Relaxed structures: Fm-3m Ar(111) on Fm-3m SrF2(111)

4 cells of Ar(111) on 3 of SrF2(111), with [1-10] along [1-21]; the film is strained by −3.4% and −3.4% in the plane and +2.9% along its normal. The learned potential PET-MAD placed the film on the substrate, for up to three pairs of terminations. DFT then relaxed up to 6 Å on each side of the interface, with the rest of the substrate held and the rest of the film rigid, and the same atoms of each slab alone.

The interface (Ar28F36Sr18), relaxed in r2SCAN+rVV10:
82
Lattice="0 7.0715 0 -6.1241 -3.5358 0 0 0 56" pbc="T T F"
F -6.12 -3.534 7.316
F -4.078 0.002 7.316
F -2.037 3.538 7.316
Sr -6.122 1.178 8.132
Sr -2.039 1.178 8.132
Sr -4.081 4.714 8.132
F -6.12 -1.179 8.97
F -4.079 2.357 8.97
F -2.038 5.893 8.97
F -4.081 -2.356 10.608
F -6.123 1.18 10.608
F -2.04 1.18 10.608
Sr -2.043 -1.178 11.448
Sr -4.085 2.357 11.448
Sr -0.002 2.357 11.448
F -4.083 0 12.284
F 0 0 12.284
F -2.041 3.536 12.284
F -2.041 -1.179 13.951
F -4.083 2.357 13.951
F 0 2.357 13.951
Sr -4.083 0 14.784
Sr 0 0 14.784
Sr -2.041 3.536 14.784
F -4.083 -2.357 15.618
F -2.041 1.179 15.618
F 0 4.714 15.618
F -4.083 0 17.285
F 0 0 17.285
F -2.041 3.536 17.285
Sr -4.083 -2.357 18.118
Sr -2.041 1.179 18.118
Sr 0 4.714 18.118
F -2.041 -1.179 18.951
F -4.083 2.357 18.951
F 0 2.357 18.951
F -4.083 -2.357 20.618
F -2.041 1.179 20.618
F 0 4.714 20.618
Sr -2.042 -1.179 21.457
Sr -4.083 2.357 21.457
Sr 0 2.357 21.456
F -4.083 -0.001 22.304
F -2.042 3.535 22.304
F 0 7.071 22.304
F -2.043 -1.18 23.939
F -4.084 2.356 23.94
F -0.001 2.354 23.938
Sr -4.085 -0.003 24.788
Sr -2.042 3.533 24.787
Sr -0.001 7.069 24.788
F -2.043 1.177 25.597
F -4.083 4.713 25.597
F -0.001 4.712 25.593
Ar -6.079 3.181 28.581
Ar -6.069 -0.358 28.709
Ar -3.016 1.426 29.69
Ar -3.017 4.963 29.677
Ar -6.069 -2.086 32.124
Ar -6.07 1.456 32.091
Ar -2.999 -0.291 32.862
Ar -3 3.248 32.862
Ar -4.779 0.172 35.861
Ar -1.716 1.94 35.861
Ar -4.779 3.708 35.861
Ar -1.716 5.476 35.861
Ar -3.758 -1.596 38.937
Ar -0.696 0.172 38.937
Ar -3.758 1.94 38.937
Ar -0.696 3.708 38.937
Ar -5.799 -1.596 42.014
Ar -2.737 0.172 42.014
Ar -5.799 1.94 42.014
Ar -2.737 3.708 42.014
Ar -4.798 0.178 45.279
Ar -1.736 1.946 45.279
Ar -4.798 3.714 45.279
Ar -1.736 5.482 45.279
Ar -3.772 -1.598 48.438
Ar -0.71 0.17 48.438
Ar -3.772 1.938 48.438
Ar -0.71 3.705 48.438

The strained slab of Fm-3m Ar(111) alone (Ar28), relaxed in r2SCAN+rVV10:
28
Lattice="0 7.0715 0 -6.1241 -3.5358 0 0 0 33.6" pbc="T T F"
Ar -5.924 0.003 6.784
Ar -5.918 3.533 6.775
Ar -2.867 1.757 7.921
Ar -2.866 5.304 7.925
Ar -5.908 -1.73 10.093
Ar -5.912 1.805 10.107
Ar -2.825 0.058 11.184
Ar -2.837 3.595 11.185
Ar -4.701 0.354 14.248
Ar -1.639 2.122 14.248
Ar -4.701 3.89 14.248
Ar -1.639 5.658 14.248
Ar -3.68 -1.414 17.324
Ar -0.618 0.354 17.324
Ar -3.68 2.122 17.324
Ar -0.618 3.89 17.324
Ar -5.722 -1.414 20.401
Ar -2.659 0.354 20.401
Ar -5.722 2.122 20.401
Ar -2.659 3.89 20.401
Ar -4.72 0.36 23.666
Ar -1.658 2.128 23.666
Ar -4.72 3.896 23.666
Ar -1.658 5.663 23.666
Ar -3.694 -1.416 26.825
Ar -0.632 0.352 26.825
Ar -3.694 2.12 26.825
Ar -0.632 3.888 26.825
